Relaxed structures from a DFT study of GaEt3 adsorbed on α-cristobalite SiO2(101) with 2.4 OSiMe3 and 2.4 OH per nm²

They can include metastable forms and reference structures, such as a clean host or a free molecule. Learned potentials proposed many of the starting structures, and made any amorphous part.

A slab (C18GaH63O64Si36), relaxed in r2SCAN+rVV10 with the first 40 atoms held:
182
Lattice="12.8567 0 0 -2.0524 12.6918 0 0 0 33" pbc="T T F"
H 7.08 2.814 5
H 3.353 5.987 5
H -0.375 9.16 5
H 8.755 12.333 5
H 1.73 0.184 5.474
H 10.859 3.357 5.474
H 7.132 6.53 5.474
H 3.405 9.703 5.474
O 5.86 1.102 6.332
O 2.133 4.275 6.332
O 11.262 7.448 6.332
O 7.535 10.621 6.332
Si 6.589 2.542 6.355
Si 2.862 5.715 6.355
Si -0.866 8.888 6.355
Si 8.264 12.061 6.355
Si 2.254 0.294 6.843
O 9.267 0.518 6.773
Si 11.383 3.467 6.843
O 5.539 3.691 6.773
Si 7.656 6.64 6.843
O 1.812 6.864 6.773
Si 3.929 9.813 6.843
O 10.941 10.037 6.773
O 0 2.816 6.898
O 9.129 5.989 6.898
O 5.402 9.162 6.898
O 1.675 12.335 6.898
Si 5.232 0.017 7.345
O 2.383 1.84 7.29
Si 1.505 3.19 7.345
O 11.512 5.013 7.29
Si 10.634 6.363 7.345
O 7.785 8.186 7.29
Si 6.907 9.536 7.345
O 4.058 11.358 7.29
O 7.806 2.577 7.414
O 4.078 5.75 7.414
O 0.351 8.923 7.414
O 9.48 12.096 7.414
Si 9.102 1.72 7.84
Si 5.376 4.892 7.846
Si 1.648 8.07 7.834
O 10.409 2.67 7.867
O 6.682 5.843 7.866
O 2.958 9.014 7.865
Si 10.778 11.235 7.855
O -0.773 12.189 7.864
O 5.289 0.621 8.844
O 10.67 6.987 8.836
O 6.978 10.153 8.838
O 1.512 3.811 8.85
O 8.871 1.12 9.316
O 5.172 4.295 9.33
O 1.408 7.49 9.314
O 10.587 10.649 9.35
O 0.446 1.894 10.249
O 5.891 8.212 10.208
O 2.092 11.401 10.226
Si 4.829 0.172 10.324
O 9.601 5.072 10.26
Si 10.249 6.554 10.332
Si 6.515 9.699 10.314
Si 1.099 3.37 10.354
O 3.631 6.942 10.61
O 11.061 0.566 10.687
O 7.359 3.77 10.729
Si 2.136 7.526 10.749
Si 9.561 1.148 10.772
Si 5.849 4.331 10.797
O -0.131 10.103 10.821
Si -1.634 10.693 10.84
O 5.382 10.72 10.844
O 3.731 1.217 10.873
O 9.15 7.586 10.91
O 0.009 4.374 11.013
Si 5.094 7.237 11.228
O 6.081 0.193 11.343
Si 12.529 0.906 11.276
O 2.389 3.404 11.326
Si 8.851 4.061 11.281
O 11.536 6.601 11.3
Si 1.38 10.419 11.305
O 9.65 2.657 11.356
O 5.894 5.843 11.381
O 2.202 9.026 11.36
O 7.742 9.749 11.356
O -1.555 12.214 11.399
O 1.296 6.58 11.734
O 8.685 0.222 11.756
Si 3.631 2.508 11.84
O 4.981 3.395 11.779
O 10.315 9.793 11.825
Si 5.297 12.003 11.826
Si -0.078 5.743 11.877
Si 8.99 8.869 11.89
O 5.002 7.878 12.712
O 12.462 1.571 12.753
O 8.863 4.649 12.79
H 4.644 8.765 12.82
O 1.451 11.055 12.797
H 11.89 2.335 12.885
H 8.502 5.527 12.944
H 1.006 11.893 12.958
O 3.408 1.99 13.346
H 0.074 8.596 13.278
O 5.132 11.476 13.335
O 8.721 8.346 13.377
O -0.27 5.484 13.457
H 7.687 1.824 13.903
H 11.308 8.307 13.897
H 5.956 1.471 13.957
H 2.483 6.79 14.144
C -0.489 8.262 14.151
H 1.013 0.015 14.302
H 4.165 4.869 14.304
H 10.242 11.963 14.266
H 1.102 3.826 14.43
C 6.897 1.357 14.499
H 10.327 1.864 14.508
H 6.231 9.562 14.564
H 11.182 3.382 14.739
Si 0.065 6.574 14.691
H 7.71 12.299 14.669
H 5.438 3.769 14.831
Si 5.239 12.255 14.807
H 0.904 2.143 14.873
Si 3.261 2.624 14.876
H 7.442 5.797 14.857
Si 8.234 8.141 14.949
H -0.3 8.99 14.945
H -1.245 11.067 14.915
C -1.709 12.056 14.87
C 4.409 4.084 15.022
H 9.199 5.831 15.035
C 1.891 6.641 15.049
H 5.781 7.916 14.986
C 1.466 3.055 15.108
C 6.486 8.718 15.205
C 10.691 2.558 15.271
C 8.274 6.324 15.333
H 6.828 1.919 15.433
H 8.766 3.578 15.46
H 3.023 11.403 15.467
C 6.982 12.125 15.466
H 2.252 5.744 15.55
H 2.088 7.489 15.711
H 9.496 10.115 15.731
H 3.141 0.365 15.855
H 7.197 11.158 15.917
C 4.021 11.383 15.907
H 4.37 4.525 16.022
H 4.313 10.337 16.019
H 4.74 1.062 16.127
C 3.676 1.288 16.096
C 9.526 3.117 16.094
H 1.267 3.369 16.138
H 10.946 6.048 16.121
H 10.396 8.642 16.076
C 9.397 9.079 16.056
H 9.196 0.2 16.228
C -0.826 5.989 16.212
H 6.347 9.023 16.246
C -2.001 12.622 16.258
H -0.568 4.952 16.434
H 8.16 6.175 16.411
Ga 12.02 1.686 16.451
H 9.029 2.341 16.684
H 9.871 3.875 16.802
H 10.208 11.932 16.817
H -1.08 12.675 16.848
H 3.966 11.824 16.905
H 3.368 1.589 17.101
H -0.531 6.596 17.073
H 9.014 9.083 17.08
H 12.154 3.582 18.198
C 12.214 2.49 18.256
H 1.518 2.372 18.533
H 11.309 2.192 18.803
C 0.598 2.059 19.036
H 0.651 0.973 19.14
H 0.627 2.484 20.044

A slab (C18GaH63O64Si36), relaxed in r2SCAN+rVV10 with the first 40 atoms held:
182
Lattice="12.8567 0 0 -2.0524 12.6918 0 0 0 33" pbc="T T F"
H 7.08 2.814 5
H 3.353 5.987 5
H -0.375 9.16 5
H 8.755 12.333 5
H 1.73 0.184 5.474
H 10.859 3.357 5.474
H 7.132 6.53 5.474
H 3.405 9.703 5.474
O 5.86 1.102 6.332
O 2.133 4.275 6.332
O 11.262 7.448 6.332
O 7.535 10.621 6.332
Si 6.589 2.542 6.355
Si 2.862 5.715 6.355
Si -0.866 8.888 6.355
Si 8.264 12.061 6.355
Si 2.254 0.294 6.843
O 9.267 0.518 6.773
Si 11.383 3.467 6.843
O 5.539 3.691 6.773
Si 7.656 6.64 6.843
O 1.812 6.864 6.773
Si 3.929 9.813 6.843
O 10.941 10.037 6.773
O 0 2.816 6.898
O 9.129 5.989 6.898
O 5.402 9.162 6.898
O 1.675 12.335 6.898
Si 5.232 0.017 7.345
O 2.383 1.84 7.29
Si 1.505 3.19 7.345
O 11.512 5.013 7.29
Si 10.634 6.363 7.345
O 7.785 8.186 7.29
Si 6.907 9.536 7.345
O 4.058 11.358 7.29
O 7.806 2.577 7.414
O 4.078 5.75 7.414
O 0.351 8.923 7.414
O 9.48 12.096 7.414
Si 9.104 1.722 7.835
Si 5.376 4.891 7.847
Si 1.649 8.069 7.838
O 10.41 2.672 7.866
O 6.681 5.845 7.866
O 2.957 9.016 7.866
Si 10.778 11.235 7.854
O -0.774 12.19 7.865
O 5.273 0.629 8.839
O 1.524 3.801 8.85
O 10.675 6.999 8.829
O 6.933 10.152 8.846
O 8.887 1.123 9.311
O 5.178 4.295 9.333
O 1.432 7.477 9.318
O 10.59 10.641 9.345
O 9.594 5.073 10.219
Si 4.828 0.19 10.328
O 0.486 1.886 10.297
Si 10.243 6.552 10.317
O 5.865 8.23 10.257
Si 6.498 9.715 10.339
O 2.107 11.411 10.25
Si 1.12 3.371 10.356
O 11.094 0.578 10.67
O 7.367 3.757 10.73
O 3.633 6.921 10.675
Si 9.597 1.165 10.756
Si 5.859 4.324 10.798
Si 2.139 7.517 10.766
O -0.115 10.09 10.802
Si -1.62 10.672 10.83
O 3.728 1.229 10.887
O 9.137 7.576 10.894
O 5.39 10.728 10.938
O 0.012 4.376 10.974
O 6.102 0.237 11.315
Si 12.554 0.886 11.299
O 9.683 2.676 11.334
O 2.405 3.435 11.33
Si 8.864 4.066 11.259
O 11.525 6.592 11.291
Si 5.103 7.224 11.272
O 7.761 9.761 11.34
Si 1.389 10.413 11.31
O 5.925 5.837 11.38
O 2.219 9.023 11.356
O -1.547 12.185 11.405
O 8.717 0.247 11.735
O 4.991 3.396 11.786
O 1.274 6.591 11.752
O 10.334 9.762 11.812
Si 5.308 12.068 11.849
Si 3.633 2.52 11.856
Si -0.089 5.729 11.859
Si 8.993 8.862 11.869
O 12.467 1.491 12.802
O 8.891 4.68 12.76
O 5.05 7.828 12.777
O 1.444 11.02 12.811
H 12.1 2.372 12.922
H 8.426 5.507 12.917
H 4.649 8.693 12.907
H 0.964 11.831 13.008
H -0.038 8.457 13.311
O 3.389 2.018 13.362
O -0.3 5.393 13.418
O 8.721 8.344 13.36
O 5.138 11.696 13.403
H 7.656 2.147 13.608
H 11.148 8.159 13.784
H 5.979 1.736 13.969
C -0.678 8.128 14.134
H 9.903 0.372 14.216
H 3.893 4.989 14.16
H -0.806 12.6 14.335
C 6.998 1.698 14.357
H 0.963 3.683 14.411
H 6.386 9.878 14.353
H -1.546 11.013 14.424
H 6.912 6.049 14.499
H 2.269 6.869 14.478
H 5.267 4.013 14.678
Si -0.157 6.442 14.716
Si 5.474 12.644 14.742
Si 3.197 2.704 14.87
C 4.226 4.259 14.901
Si 8.108 8.161 14.884
H -0.569 8.871 14.925
C -0.977 11.746 15.002
H 0.838 2.058 15.087
C 1.386 3 15.148
H 8.554 5.681 15.068
C 6.549 9.138 15.137
C 7.309 12.655 15.072
H 7.05 2.33 15.248
C 7.714 6.367 15.175
H 5.679 8.48 15.158
H -0.009 11.287 15.224
C 1.605 6.576 15.295
H 7.716 11.666 15.287
H 1.985 5.654 15.731
H 10.578 5.71 15.766
H 9.63 9.834 15.8
H 9.579 0.601 15.934
H 4.198 4.746 15.879
H 3.449 11.814 15.872
H 3.36 0.509 15.998
H 10.151 12.562 16.029
H 1.215 3.423 16.142
C 11.627 5.739 16.061
H 1.661 7.357 16.06
H 10.308 8.217 16.096
C 9.389 8.801 16.088
H 6.598 9.666 16.091
C 4.502 11.908 16.146
H 4.881 1.396 16.151
C 3.797 1.499 16.151
H 7.323 6.252 16.19
H 11.935 4.715 16.286
C -1.719 12.159 16.275
H 4.866 10.913 16.4
H 0.869 0.292 16.767
H 11.71 6.323 16.981
H -0.168 8.992 17.004
H 4.563 12.528 17.044
H 3.495 1.842 17.144
H 8.964 8.805 17.096
Ga 10.991 10.778 17.682
H 7.815 11.084 17.755
C -0.408 9.471 17.958
H 0.493 10.04 18.221
H 8.494 12.619 18.258
C 8.288 11.6 18.595
H 11.246 7.856 18.798
C -0.704 8.422 19.029
C 9.565 10.892 19.045
H 0.11 7.699 19.143
H 9.342 9.885 19.413
H 7.541 11.665 19.393
H 10 11.417 19.905
H -0.866 8.884 20.006

A slab (C18GaH63O64Si36), relaxed in r2SCAN+rVV10 with the first 40 atoms held:
182
Lattice="12.8567 0 0 -2.0524 12.6918 0 0 0 33" pbc="T T F"
H 7.08 2.814 5
H 3.353 5.987 5
H -0.375 9.16 5
H 8.755 12.333 5
H 1.73 0.184 5.474
H 10.859 3.357 5.474
H 7.132 6.53 5.474
H 3.405 9.703 5.474
O 5.86 1.102 6.332
O 2.133 4.275 6.332
O 11.262 7.448 6.332
O 7.535 10.621 6.332
Si 6.589 2.542 6.355
Si 2.862 5.715 6.355
Si -0.866 8.888 6.355
Si 8.264 12.061 6.355
Si 2.254 0.294 6.843
O 9.267 0.518 6.773
Si 11.383 3.467 6.843
O 5.539 3.691 6.773
Si 7.656 6.64 6.843
O 1.812 6.864 6.773
Si 3.929 9.813 6.843
O 10.941 10.037 6.773
O 0 2.816 6.898
O 9.129 5.989 6.898
O 5.402 9.162 6.898
O 1.675 12.335 6.898
Si 5.232 0.017 7.345
O 2.383 1.84 7.29
Si 1.505 3.19 7.345
O 11.512 5.013 7.29
Si 10.634 6.363 7.345
O 7.785 8.186 7.29
Si 6.907 9.536 7.345
O 4.058 11.358 7.29
O 7.806 2.577 7.414
O 4.078 5.75 7.414
O 0.351 8.923 7.414
O 9.48 12.096 7.414
Si 9.104 1.72 7.84
Si 5.376 4.893 7.843
Si 1.648 8.07 7.834
O 10.41 2.671 7.866
O 6.682 5.844 7.865
O 2.957 9.014 7.865
Si 10.778 11.234 7.856
O -0.774 12.189 7.865
O 5.271 0.629 8.841
O 10.682 6.994 8.831
O 6.962 10.154 8.84
O 1.507 3.799 8.857
O 8.892 1.124 9.322
O 5.17 4.293 9.324
O 1.413 7.482 9.313
O 10.591 10.641 9.349
O 9.69 5.026 10.238
O 5.939 8.179 10.213
O 2.14 11.372 10.225
Si 4.854 0.152 10.327
O 0.521 1.863 10.303
Si 10.298 6.523 10.324
Si 6.542 9.674 10.322
Si 1.15 3.351 10.374
O 3.662 6.938 10.569
O 11.105 0.593 10.678
O 7.404 3.792 10.655
Si 2.165 7.508 10.736
Si 9.593 1.139 10.774
Si 5.884 4.312 10.772
O -0.102 10.09 10.787
Si -1.614 10.657 10.832
O 3.75 1.16 10.934
O 9.178 7.516 10.929
O 5.41 10.664 10.912
O 0.06 4.332 11.071
Si 5.116 7.213 11.219
O 6.143 0.188 11.295
Si 12.57 0.878 11.304
O 2.471 3.403 11.304
Si 8.881 4.057 11.256
O 11.601 6.585 11.27
O 7.8 9.72 11.325
Si 1.405 10.396 11.293
O 9.643 2.638 11.39
O 5.9 5.812 11.389
O 2.225 9.002 11.357
O -1.55 12.166 11.422
O 8.744 0.172 11.739
O 5.064 3.328 11.747
O 1.354 6.546 11.73
O 10.36 9.725 11.811
Si 5.33 11.993 11.833
Si 3.688 2.488 11.851
Si -0.031 5.731 11.887
Si 9.02 8.819 11.883
O 8.852 4.691 12.746
O 5.001 7.852 12.703
O 12.503 1.499 12.801
H 4.641 8.74 12.8
O 1.463 11.023 12.788
H 11.992 2.301 12.945
H 8.497 5.578 12.857
H 0.964 11.825 12.974
H -0.013 8.614 13.215
O 3.467 2.05 13.383
O 8.722 8.304 13.366
O 5.123 11.554 13.363
O -0.243 5.521 13.471
H 7.812 1.887 13.73
H 6.064 1.693 13.894
H 4.061 5.088 13.943
H 11.243 8.308 13.88
C -0.55 8.297 14.111
H 2.466 6.996 14.172
H 1.089 3.863 14.343
C 7.02 1.522 14.392
H 5.416 4.099 14.489
H 6.297 9.65 14.548
H 1.629 0.142 14.565
H -1.035 11.187 14.587
H 7.697 12.301 14.65
H 10.417 2.04 14.653
H 11.237 3.603 14.736
C 4.389 4.396 14.722
Si 0.054 6.642 14.688
Si 3.335 2.863 14.831
H 7.35 5.797 14.816
Si 5.246 12.413 14.789
H 11.97 0.067 14.853
H 0.999 2.216 14.928
Si 8.219 8.117 14.938
H -0.362 9.053 14.878
H 5.759 8.025 14.958
C 1.514 3.175 15.074
H 9.098 5.773 15.075
C 1.871 6.782 15.061
C 10.515 2.955 15.244
H 9.55 3.467 15.194
C 6.502 8.789 15.185
C -0.921 12.089 15.195
H 7.056 2.141 15.293
C 8.176 6.298 15.329
H 2.269 5.883 15.531
H 2.974 11.733 15.462
C 6.972 12.233 15.466
H 9.669 9.988 15.619
H 4.405 4.944 15.667
C 10.59 12.604 15.699
H 2.016 7.611 15.761
C 3.968 11.659 15.908
C 9.437 9.003 16.028
H 4.193 10.597 16.041
H 7.142 11.292 15.986
H -0.238 11.845 16.014
H 1.306 3.57 16.073
H 10.973 5.909 16.087
H 10.376 8.456 16.127
H 9.245 0.355 16.16
H 5.002 1.593 16.159
C 3.934 1.796 16.224
C -0.814 6.064 16.226
H 6.371 9.097 16.226
H 3.406 0.842 16.267
H 10.114 11.838 16.326
H 8.008 6.169 16.403
H -0.387 5.125 16.581
C 10.952 2.652 16.678
Ga 12.564 1.518 16.844
H 3.94 12.125 16.894
H -0.68 6.804 17.02
H 9.024 9.144 17.03
H 10.164 2.086 17.194
H 3.75 2.317 17.169
H 11.058 3.575 17.253
H 1.851 1.222 18.235
H 1.661 3.751 18.225
C 0.892 1.714 18.415
C 1.097 3.137 18.934
H 0.146 3.647 19.103
H 0.4 1.112 19.192
H 1.651 3.16 19.877

A slab (C18GaH63O64Si36), relaxed in r2SCAN+rVV10 with the first 40 atoms held:
182
Lattice="12.8567 0 0 -2.0524 12.6918 0 0 0 33" pbc="T T F"
H 7.08 2.814 5
H 3.353 5.987 5
H -0.375 9.16 5
H 8.755 12.333 5
H 1.73 0.184 5.474
H 10.859 3.357 5.474
H 7.132 6.53 5.474
H 3.405 9.703 5.474
O 5.86 1.102 6.332
O 2.133 4.275 6.332
O 11.262 7.448 6.332
O 7.535 10.621 6.332
Si 6.589 2.542 6.355
Si 2.862 5.715 6.355
Si -0.866 8.888 6.355
Si 8.264 12.061 6.355
Si 2.254 0.294 6.843
O 9.267 0.518 6.773
Si 11.383 3.467 6.843
O 5.539 3.691 6.773
Si 7.656 6.64 6.843
O 1.812 6.864 6.773
Si 3.929 9.813 6.843
O 10.941 10.037 6.773
O 0 2.816 6.898
O 9.129 5.989 6.898
O 5.402 9.162 6.898
O 1.675 12.335 6.898
Si 5.232 0.017 7.345
O 2.383 1.84 7.29
Si 1.505 3.19 7.345
O 11.512 5.013 7.29
Si 10.634 6.363 7.345
O 7.785 8.186 7.29
Si 6.907 9.536 7.345
O 4.058 11.358 7.29
O 7.806 2.577 7.414
O 4.078 5.75 7.414
O 0.351 8.923 7.414
O 9.48 12.096 7.414
Si 9.103 1.72 7.839
Si 5.376 4.892 7.843
Si 1.648 8.069 7.836
O 10.409 2.671 7.867
O 6.682 5.844 7.866
O 2.957 9.014 7.865
Si 10.778 11.235 7.856
O -0.773 12.189 7.864
O 5.269 0.625 8.843
O 1.523 3.813 8.848
O 10.668 6.997 8.832
O 6.961 10.157 8.837
O 8.885 1.116 9.316
O 5.173 4.291 9.325
O 1.416 7.48 9.315
O 10.595 10.647 9.352
O 0.498 1.875 10.245
O 9.645 5.057 10.247
O 5.919 8.198 10.22
O 2.131 11.381 10.239
Si 4.845 0.162 10.331
Si 10.275 6.546 10.331
Si 6.53 9.691 10.319
Si 1.135 3.358 10.354
O 3.654 6.93 10.594
O 11.097 0.579 10.673
O 7.388 3.772 10.684
Si 2.157 7.507 10.745
Si 9.59 1.143 10.765
Si 5.873 4.315 10.779
O -0.109 10.097 10.81
Si -1.615 10.679 10.838
O 3.742 1.178 10.927
O 9.175 7.555 10.945
O 5.401 10.693 10.892
O 0.039 4.349 11.021
Si 5.113 7.217 11.226
O 6.129 0.203 11.307
Si 12.566 0.899 11.271
O 2.433 3.398 11.314
Si 8.872 4.056 11.26
O 11.582 6.595 11.273
O 7.784 9.749 11.324
Si 1.402 10.399 11.306
O 9.665 2.65 11.354
O 5.911 5.821 11.38
O 2.223 9.005 11.357
O -1.54 12.196 11.409
O 8.732 0.2 11.746
O 1.331 6.556 11.74
O 5.028 3.357 11.757
O 10.346 9.769 11.825
Si 5.324 12.01 11.831
Si 3.662 2.498 11.855
Si -0.05 5.728 11.871
Si 9.008 8.862 11.894
O 12.512 1.573 12.745
O 5.013 7.845 12.717
O 8.861 4.657 12.764
H 4.647 8.73 12.823
O 1.469 11.017 12.805
H 11.941 2.338 12.875
H 8.45 5.515 12.906
H 0.935 11.79 13.012
H -0.034 8.593 13.348
O 3.444 2.049 13.385
O -0.27 5.465 13.445
O 8.7 8.381 13.387
O 5.13 11.546 13.355
H 7.66 1.866 13.709
H 5.917 1.615 13.843
H 11.183 8.239 13.895
H 4.002 5.077 13.973
H 1.38 0.135 14.183
H 10.077 2.139 14.197
C -0.625 8.22 14.188
H 2.375 6.936 14.297
C 6.868 1.49 14.363
H 1.01 3.735 14.385
H 9.737 12.161 14.381
H 5.371 4.103 14.51
H 6.23 9.708 14.481
H 11.062 3.53 14.596
H 7.142 5.883 14.588
H -0.882 11.12 14.572
C 4.342 4.386 14.748
Si -0.04 6.538 14.713
Si 3.311 2.838 14.847
Si 5.14 12.398 14.791
H 9.621 0.004 14.869
Si 8.119 8.136 14.922
C -1.04 12.136 14.948
H 1.051 2.089 15.02
C 10.549 2.665 15.034
H 8.859 5.755 15.018
H 5.669 8.126 15.01
H -0.494 8.928 15.011
C 1.486 3.091 15.125
H 6.864 2.129 15.247
C 7.941 6.311 15.201
C 1.76 6.677 15.161
C 6.433 8.887 15.168
H 2.862 11.645 15.346
C 10.343 12.395 15.261
H 8.694 3.717 15.513
H 2.156 5.763 15.601
C 6.832 12.291 15.566
H 4.354 4.929 15.695
H 9.695 9.826 15.792
H 7.138 11.281 15.827
C 3.836 11.588 15.837
H -0.412 12.257 15.835
Ga 11.844 1.481 15.941
H 1.875 7.477 15.899
C 9.482 3.154 16.016
H 10.791 5.833 15.966
H 4.081 10.53 15.961
H 1.274 3.471 16.126
C 9.357 8.841 16.117
H 10.022 11.713 16.056
H 4.994 1.589 16.197
C 3.922 1.764 16.234
C 11.862 5.877 16.164
H 7.66 6.137 16.245
H 10.236 8.203 16.208
H 6.333 9.261 16.19
H 3.42 0.796 16.253
H -0.668 4.867 16.42
H 8.915 0.204 16.477
H 8.996 2.327 16.539
H 9.914 3.798 16.786
H 3.749 12.034 16.829
H -0.84 6.511 17.041
H 8.913 8.945 17.11
H 3.701 2.267 17.18
C 12.251 1.888 17.836
H 1.508 1.365 17.909
H -0.47 2.966 17.971
H 0.439 0.034 18.307
C 0.575 1.113 18.419
H 11.335 1.649 18.394
H 0.726 1.311 19.485

A slab (C18GaH63O64Si36), relaxed in r2SCAN+rVV10 with the first 40 atoms held:
182
Lattice="12.8567 0 0 -2.0524 12.6918 0 0 0 33" pbc="T T F"
H 7.08 2.814 5
H 3.353 5.987 5
H -0.375 9.16 5
H 8.755 12.333 5
H 1.73 0.184 5.474
H 10.859 3.357 5.474
H 7.132 6.53 5.474
H 3.405 9.703 5.474
O 5.86 1.102 6.332
O 2.133 4.275 6.332
O 11.262 7.448 6.332
O 7.535 10.621 6.332
Si 6.589 2.542 6.355
Si 2.862 5.715 6.355
Si -0.866 8.888 6.355
Si 8.264 12.061 6.355
Si 2.254 0.294 6.843
O 9.267 0.518 6.773
Si 11.383 3.467 6.843
O 5.539 3.691 6.773
Si 7.656 6.64 6.843
O 1.812 6.864 6.773
Si 3.929 9.813 6.843
O 10.941 10.037 6.773
O 0 2.816 6.898
O 9.129 5.989 6.898
O 5.402 9.162 6.898
O 1.675 12.335 6.898
Si 5.232 0.017 7.345
O 2.383 1.84 7.29
Si 1.505 3.19 7.345
O 11.512 5.013 7.29
Si 10.634 6.363 7.345
O 7.785 8.186 7.29
Si 6.907 9.536 7.345
O 4.058 11.358 7.29
O 7.806 2.577 7.414
O 4.078 5.75 7.414
O 0.351 8.923 7.414
O 9.48 12.096 7.414
Si 9.104 1.72 7.835
Si 5.379 4.895 7.837
Si 1.648 8.068 7.834
O 10.411 2.67 7.866
O 6.683 5.846 7.863
O 2.956 9.015 7.865
Si 10.776 11.232 7.856
O -0.775 12.188 7.866
O 1.529 3.822 8.85
O 10.667 7.007 8.831
O 6.966 10.152 8.845
O 5.237 0.607 8.857
O 8.893 1.091 9.299
O 5.2 4.279 9.313
O 1.427 7.45 9.302
O 10.577 10.64 9.349
O 0.6 1.814 10.194
O 9.775 4.975 10.185
O 5.995 8.122 10.162
O 2.165 11.319 10.248
Si 10.359 6.479 10.326
Si 6.587 9.616 10.323
Si 4.88 0.098 10.354
Si 1.225 3.305 10.352
O 3.712 6.917 10.528
O 11.149 0.558 10.597
O 7.475 3.791 10.62
Si 9.623 1.079 10.733
Si 5.948 4.285 10.742
Si 2.206 7.454 10.712
O -0.104 10.059 10.739
Si -1.613 10.622 10.825
O 5.457 10.559 10.99
O 3.804 1.078 11.058
O 0.119 4.213 11.133
O 9.262 7.415 11.053
Si 12.618 0.852 11.183
Si 8.966 4.008 11.207
O 11.711 6.513 11.201
Si 5.165 7.179 11.184
O 6.21 0.114 11.262
O 9.698 2.576 11.337
O 2.548 3.335 11.268
O 2.22 8.941 11.343
O 7.858 9.624 11.307
Si 1.397 10.333 11.284
O 5.941 5.776 11.376
O -1.544 12.14 11.423
O 8.8 0.087 11.685
O 5.155 3.266 11.694
O 1.444 6.438 11.694
O 10.389 9.687 11.821
Si 3.767 2.464 11.888
Si 0.043 5.663 11.882
Si 9.062 8.761 11.948
Si 5.381 11.931 11.854
O 12.558 1.655 12.628
H 12.336 2.596 12.578
O 9.019 4.62 12.7
O 5.063 7.839 12.659
H 4.744 8.743 12.742
O 1.412 10.913 12.789
H 8.655 5.494 12.859
H 0.767 11.558 13.099
H 8.88 11.712 13.115
H -0.164 8.57 13.199
O 5.151 11.562 13.399
H 6.282 1.934 13.533
O 3.577 2.196 13.461
O -0.193 5.493 13.462
O 8.753 8.332 13.46
H 3.998 5.287 13.594
H 8.016 1.641 13.654
H 11.116 8.204 13.892
H 5.499 4.479 14.048
C -0.676 8.244 14.108
C 8.77 12.178 14.099
H 7.776 12.628 14.12
C 7.069 1.575 14.197
H 7.128 5.709 14.156
H 2.351 7.268 14.176
H -0.996 11.64 14.183
H 1.922 0.486 14.302
C 4.494 4.726 14.39
H 1.246 3.922 14.501
Ga 12.227 0.781 14.562
H 6.254 9.56 14.601
H 2.238 12.612 14.608
H 9.683 2.713 14.675
Si 0.014 6.622 14.693
Si 4.73 12.497 14.727
Si 3.585 3.167 14.826
C -0.914 12.568 14.766
Si 8.092 7.874 14.927
H -0.511 9.024 14.858
H 7.15 2.265 15.037
H 8.684 5.418 14.969
C 7.788 6.04 14.958
H 5.633 7.967 15.025
H 9.835 10.54 15.037
H 2.821 10.99 14.974
H 12.055 3.268 15.083
C 1.812 6.931 15.064
H 4.587 5.393 15.25
C 6.434 8.681 15.221
H 8.086 10.435 15.231
C 8.925 11.125 15.19
C 2.983 12.053 15.172
C 1.822 3.437 15.288
H 1.365 2.469 15.492
H 2.336 6.07 15.472
C 11.633 2.386 15.569
C 10.119 2.545 15.661
H 1.868 7.737 15.803
H 10.935 5.721 15.934
H 7.251 5.844 15.892
H 10.308 8.306 16.017
H 9.632 1.663 16.084
H 6.827 12.162 16.075
H 5.402 2.062 16.191
H 1.73 4.035 16.197
C -0.881 5.949 16.174
H 9.003 11.564 16.194
C 5.753 12.084 16.223
C -0.548 12.23 16.214
H 2.813 12.228 16.235
C 4.363 2.357 16.308
H 9.833 3.401 16.285
C 9.272 8.217 16.34
H 6.37 8.991 16.267
H 0.413 11.713 16.298
H -0.419 5.029 16.535
H 3.787 1.488 16.628
H 12.081 2.368 16.57
H 5.525 11.083 16.591
H -1.302 11.585 16.674
H 1.565 0.438 16.834
H 9.016 9.125 16.885
H 7.524 0.101 17.009
H -0.877 6.677 16.989
H 9.223 7.38 17.042
H 4.316 3.094 17.117
